Relaxed crystal structures

In7SbSe20 (Cm), relaxed in r2SCAN+rVV10:
{"group": "Cm", "cell": {"a": 18.176, "b": 7.929, "c": 13.089, "beta": 123.5}, "sites": [["In", "2a", 0, 0, 0], ["In", "2a", 0.101, 0, 0.7576], ["In", "2a", 0.4965, 0, 0.9869], ["In", "4b", 0.1053, 0.2564, 0.2617], ["In", "4b", 0.4997, 0.2434, 0.4882], ["Sb", "2a", 0.636, 0, 0.7634], ["Se", "2a", 0.1095, 0, 0.5616], ["Se", "2a", 0.2448, 0, 0.9713], ["Se", "2a", 0.2901, 0, 0.4029], ["Se", "2a", 0.3425, 0, 0.7904], ["Se", "2a", 0.4878, 0, 0.1833], ["Se", "2a", 0.6004, 0, 0.5031], ["Se", "2a", 0.7589, 0, 0.9986], ["Se", "2a", 0.8114, 0, 0.3573], ["Se", "2a", 0.851, 0, 0.7978], ["Se", "2a", 0.997, 0, 0.2012], ["Se", "4b", 0.003, 0.2718, 0.6996], ["Se", "4b", 0.1102, 0.2512, 0.0579], ["Se", "4b", 0.2464, 0.2372, 0.4739], ["Se", "4b", 0.2998, 0.2496, 0.8919], ["Se", "4b", 0.353, 0.2638, 0.2832]]}

In2Se5 (C2/m), relaxed in r2SCAN+rVV10:
{"group": "C2/m", "cell": {"a": 18.503, "b": 7.954, "c": 12.731, "beta": 124.21}, "sites": [["In", "4i", 0.0547, 0, 0.8872], ["In", "4i", 0.4439, 0, 0.1122], ["In", "8j", 0.0555, 0.2511, 0.3889], ["Se", "4e", 0.25, 0.25, 0], ["Se", "4i", 0.0543, 0, 0.6772], ["Se", "4i", 0.2037, 0, 0.0959], ["Se", "4i", 0.2384, 0, 0.5269], ["Se", "4i", 0.2957, 0, 0.9037], ["Se", "4i", 0.4437, 0, 0.3233], ["Se", "8j", 0.0555, 0.2513, 0.1777], ["Se", "8j", 0.2002, 0.238, 0.6036]]}

YIn7Se20 (Cm), relaxed in r2SCAN+rVV10:
{"group": "Cm", "cell": {"a": 18.416, "b": 7.964, "c": 12.926, "beta": 124.39}, "sites": [["Y", "2a", 0, 0, 0], ["In", "2a", 0.1455, 0, 0.7797], ["In", "2a", 0.5363, 0, 0.0043], ["In", "2a", 0.6424, 0, 0.7672], ["In", "4b", 0.0264, 0.2466, 0.4988], ["In", "4b", 0.1387, 0.247, 0.2748], ["Se", "2a", 0.0316, 0, 0.2377], ["Se", "2a", 0.1401, 0, 0.5696], ["Se", "2a", 0.3005, 0, 0.9787], ["Se", "2a", 0.3238, 0, 0.4117], ["Se", "2a", 0.3907, 0, 0.787], ["Se", "2a", 0.5281, 0, 0.2064], ["Se", "2a", 0.6342, 0, 0.5538], ["Se", "2a", 0.7947, 0, 0.9712], ["Se", "2a", 0.8423, 0, 0.3617], ["Se", "2a", 0.8674, 0, 0.7523], ["Se", "4b", 0.0333, 0.2501, 0.7134], ["Se", "4b", 0.1347, 0.2345, 0.0649], ["Se", "4b", 0.2844, 0.2365, 0.4878], ["Se", "4b", 0.3402, 0.2535, 0.8688], ["Se", "4b", 0.3812, 0.2628, 0.2854]]}

In7BSe20 (Cm), relaxed in r2SCAN+rVV10:
{"group": "Cm", "cell": {"a": 18.541, "b": 7.828, "c": 12.67, "beta": 124.92}, "sites": [["In", "2a", 0, 0, 0], ["In", "2a", 0.1148, 0, 0.7729], ["In", "2a", 0.506, 0, 0.0055], ["In", "4b", 0.001, 0.2551, 0.4936], ["In", "4b", 0.1168, 0.2484, 0.2832], ["B", "2a", 0.6045, 0, 0.7471], ["Se", "2a", 0.0028, 0, 0.2128], ["Se", "2a", 0.11, 0, 0.5589], ["Se", "2a", 0.2624, 0, 0.9865], ["Se", "2a", 0.2992, 0, 0.4153], ["Se", "2a", 0.3562, 0, 0.7975], ["Se", "2a", 0.5051, 0, 0.2201], ["Se", "2a", 0.6192, 0, 0.5922], ["Se", "2a", 0.7208, 0, 0.9244], ["Se", "2a", 0.8208, 0, 0.3646], ["Se", "2a", 0.8508, 0, 0.7857], ["Se", "4b", 0.021, 0.2895, 0.7198], ["Se", "4b", 0.1158, 0.2473, 0.071], ["Se", "4b", 0.265, 0.2401, 0.4992], ["Se", "4b", 0.2992, 0.2523, 0.8793], ["Se", "4b", 0.3537, 0.2598, 0.2783]]}

PrIn7Se20 (Cm), relaxed in r2SCAN+rVV10:
{"group": "Cm", "cell": {"a": 18.519, "b": 7.981, "c": 12.548, "beta": 123.07}, "sites": [["Pr", "2a", 0.0163, 0, -0.0396], ["In", "2a", 0.1558, 0, 0.7841], ["In", "2a", 0.5392, 0, 0.0026], ["In", "2a", 0.6388, 0, 0.7788], ["In", "4b", 0.0232, 0.2441, 0.4999], ["In", "4b", 0.1388, 0.2451, 0.2712], ["Se", "2a", 0.0293, 0, 0.2082], ["Se", "2a", 0.1348, 0, 0.558], ["Se", "2a", 0.3041, 0, 0.9857], ["Se", "2a", 0.3231, 0, 0.4101], ["Se", "2a", 0.3955, 0, 0.7871], ["Se", "2a", 0.5316, 0, 0.2102], ["Se", "2a", 0.6272, 0, 0.5574], ["Se", "2a", 0.7937, 0, 0.9696], ["Se", "2a", 0.8439, 0, 0.3665], ["Se", "2a", 0.8503, 0, 0.7311], ["Se", "4b", 0.0378, 0.2381, 0.7278], ["Se", "4b", 0.1503, 0.2557, 0.0697], ["Se", "4b", 0.2811, 0.2339, 0.4869], ["Se", "4b", 0.3401, 0.2615, 0.8664], ["Se", "4b", 0.3829, 0.2653, 0.2852]]}

BiIn7Se20 (Cm), relaxed in r2SCAN+rVV10:
{"group": "Cm", "cell": {"a": 18.257, "b": 7.944, "c": 12.989, "beta": 123.25}, "sites": [["Bi", "2a", 0, 0, 0], ["In", "2a", 0.1396, 0, 0.7809], ["In", "2a", 0.5332, 0, 0.0079], ["In", "2a", 0.6321, 0, 0.7669], ["In", "4b", 0.0264, 0.2435, 0.5042], ["In", "4b", 0.1354, 0.2465, 0.2778], ["Se", "2a", 0.0319, 0, 0.2531], ["Se", "2a", 0.143, 0, 0.5777], ["Se", "2a", 0.2908, 0, 0.9789], ["Se", "2a", 0.3435, 0, 0.3632], ["Se", "2a", 0.3889, 0, 0.7954], ["Se", "2a", 0.5249, 0, 0.2063], ["Se", "2a", 0.6331, 0, 0.5627], ["Se", "2a", 0.7813, 0, 0.9681], ["Se", "2a", 0.8211, 0, 0.4112], ["Se", "2a", 0.8627, 0, 0.7571], ["Se", "4b", 0.0247, 0.2462, 0.7114], ["Se", "4b", 0.136, 0.2372, 0.0698], ["Se", "4b", 0.2799, 0.2627, 0.4851], ["Se", "4b", 0.3327, 0.2534, 0.8731], ["Se", "4b", 0.3862, 0.2379, 0.2916]]}

LuIn7Se20 (Cm), relaxed in r2SCAN+rVV10:
{"group": "Cm", "cell": {"a": 18.405, "b": 7.95, "c": 12.927, "beta": 124.62}, "sites": [["Lu", "2a", 0, 0, 0], ["In", "2a", 0.1421, 0, 0.7758], ["In", "2a", 0.5316, 0, 0.0005], ["In", "2a", 0.6393, 0, 0.7647], ["In", "4b", 0.0237, 0.2474, 0.4951], ["In", "4b", 0.135, 0.2467, 0.2713], ["Se", "2a", 0.0263, 0, 0.2298], ["Se", "2a", 0.1373, 0, 0.5658], ["Se", "2a", 0.297, 0, 0.9765], ["Se", "2a", 0.3206, 0, 0.4084], ["Se", "2a", 0.386, 0, 0.7837], ["Se", "2a", 0.5246, 0, 0.2035], ["Se", "2a", 0.6329, 0, 0.5524], ["Se", "2a", 0.7917, 0, 0.9702], ["Se", "2a", 0.8388, 0, 0.3572], ["Se", "2a", 0.8694, 0, 0.7563], ["Se", "4b", 0.0295, 0.2501, 0.7086], ["Se", "4b", 0.1294, 0.2327, 0.0599], ["Se", "4b", 0.2814, 0.2369, 0.4846], ["Se", "4b", 0.3388, 0.2555, 0.8702], ["Se", "4b", 0.3776, 0.262, 0.2811]]}

LaIn7Se20 (Cm), relaxed in r2SCAN+rVV10:
{"group": "Cm", "cell": {"a": 18.543, "b": 7.978, "c": 12.523, "beta": 122.89}, "sites": [["La", "2a", 0, 0, 0], ["In", "2a", 0.1414, 0, 0.8302], ["In", "2a", 0.5252, 0, 0.0493], ["In", "2a", 0.6227, 0, 0.825], ["In", "4b", 0.0068, 0.2434, 0.5452], ["In", "4b", 0.1233, 0.2445, 0.3167], ["Se", "2a", 0.014, 0, 0.2532], ["Se", "2a", 0.1185, 0, 0.6028], ["Se", "2a", 0.2891, 0, 0.0315], ["Se", "2a", 0.3075, 0, 0.4555], ["Se", "2a", 0.3817, 0, 0.8336], ["Se", "2a", 0.5166, 0, 0.2564], ["Se", "2a", 0.6101, 0, 0.6027], ["Se", "2a", 0.7777, 0, 0.0136], ["Se", "2a", 0.8282, 0, 0.4131], ["Se", "2a", 0.8315, 0, 0.7723], ["Se", "4b", 0.0227, 0.2368, 0.7749], ["Se", "4b", 0.1365, 0.2564, 0.1166], ["Se", "4b", 0.2651, 0.2336, 0.5324], ["Se", "4b", 0.3239, 0.2619, 0.9099], ["Se", "4b", 0.3672, 0.2656, 0.3311]]}

In7GaSe20 (Cm), relaxed in r2SCAN+rVV10:
{"group": "Cm", "cell": {"a": 18.515, "b": 7.911, "c": 12.7, "beta": 124.53}, "sites": [["In", "2a", 0, 0, 0], ["In", "2a", 0.1119, 0, 0.7755], ["In", "2a", 0.5023, 0, 0.0019], ["In", "4b", 0.0004, 0.2521, 0.4977], ["In", "4b", 0.1125, 0.2498, 0.2788], ["Ga", "2a", 0.6076, 0, 0.7634], ["Se", "2a", 0.0009, 0, 0.2109], ["Se", "2a", 0.11, 0, 0.5638], ["Se", "2a", 0.261, 0, 0.9849], ["Se", "2a", 0.2956, 0, 0.4152], ["Se", "2a", 0.353, 0, 0.7935], ["Se", "2a", 0.5008, 0, 0.2135], ["Se", "2a", 0.6147, 0, 0.573], ["Se", "2a", 0.7451, 0, 0.9627], ["Se", "2a", 0.8181, 0, 0.3621], ["Se", "2a", 0.8511, 0, 0.7887], ["Se", "4b", 0.0066, 0.2627, 0.7142], ["Se", "4b", 0.1128, 0.2492, 0.0677], ["Se", "4b", 0.2587, 0.2387, 0.4942], ["Se", "4b", 0.3032, 0.2503, 0.8839], ["Se", "4b", 0.3547, 0.2612, 0.2823]]}

In7AlSe20 (Cm), relaxed in r2SCAN+rVV10:
{"group": "Cm", "cell": {"a": 18.452, "b": 7.906, "c": 12.753, "beta": 124.46}, "sites": [["In", "2a", 0, 0, 0], ["In", "2a", 0.1155, 0, 0.7764], ["In", "2a", 0.5059, 0, 0.003], ["In", "4b", 0.0035, 0.2492, 0.4993], ["In", "4b", 0.1137, 0.2472, 0.2779], ["Al", "2a", 0.6082, 0, 0.759], ["Se", "2a", 0.1155, 0, 0.5654], ["Se", "2a", 0.2636, 0, 0.9854], ["Se", "2a", 0.3197, 0, 0.3619], ["Se", "2a", 0.3561, 0, 0.7947], ["Se", "2a", 0.5039, 0, 0.2113], ["Se", "2a", 0.6159, 0, 0.5736], ["Se", "2a", 0.7443, 0, 0.9602], ["Se", "2a", 0.7979, 0, 0.4173], ["Se", "2a", 0.8524, 0, 0.7885], ["Se", "2a", 0.9994, 0, 0.2105], ["Se", "4b", 0.0096, 0.2621, 0.7148], ["Se", "4b", 0.115, 0.2459, 0.0685], ["Se", "4b", 0.2594, 0.2604, 0.4934], ["Se", "4b", 0.3043, 0.2502, 0.8831], ["Se", "4b", 0.358, 0.2388, 0.2847]]}

In7SbSe20 (P1), relaxed in r2SCAN+rVV10:
{"group": "P1", "cell": {"a": 10.073, "b": 8.064, "c": 13.256, "alpha": 90.67, "beta": 121.55, "gamma": 65.85}, "sites": [["In", "1a", 0, 0, 0], ["In", "1a", 0.2032, 0.8999, 0.7576], ["In", "1a", 0.9997, 0.5002, 0.9911], ["In", "1a", 0.2007, 0.157, 0.2629], ["In", "1a", 0.2063, 0.6446, 0.2622], ["In", "1a", 1.0074, 0.7401, 0.4934], ["In", "1a", 1.0087, 0.2555, 0.4922], ["Sb", "1a", 0.2826, 0.3579, 0.7737], ["Se", "1a", 0.2224, 0.8896, 0.5657], ["Se", "1a", 0.4797, 0.7729, 0.9779], ["Se", "1a", 0.5763, 0.7154, 0.4072], ["Se", "1a", 0.7025, 0.6373, 0.7834], ["Se", "1a", 0.9738, 0.5191, 0.1818], ["Se", "1a", 0.2054, 0.3984, 0.5089], ["Se", "1a", 0.4911, 0.24, 1.0135], ["Se", "1a", 0.6283, 0.1882, 0.364], ["Se", "1a", 0.7102, 0.1615, 0.7877], ["Se", "1a", 0.9866, 0.0078, 0.1962], ["Se", "1a", 0.0187, 0.2709, 0.702], ["Se", "1a", 0.0134, 0.7247, 0.701], ["Se", "1a", 0.2193, 0.1382, 0.0675], ["Se", "1a", 0.2215, 0.6388, 0.0629], ["Se", "1a", 0.4883, 0.9936, 0.475], ["Se", "1a", 0.4913, 0.5249, 0.4747], ["Se", "1a", 0.5776, 0.9719, 0.9396], ["Se", "1a", 0.63, 0.4411, 0.8551], ["Se", "1a", 0.7071, 0.9136, 0.2913], ["Se", "1a", 0.707, 0.3794, 0.2909]]}
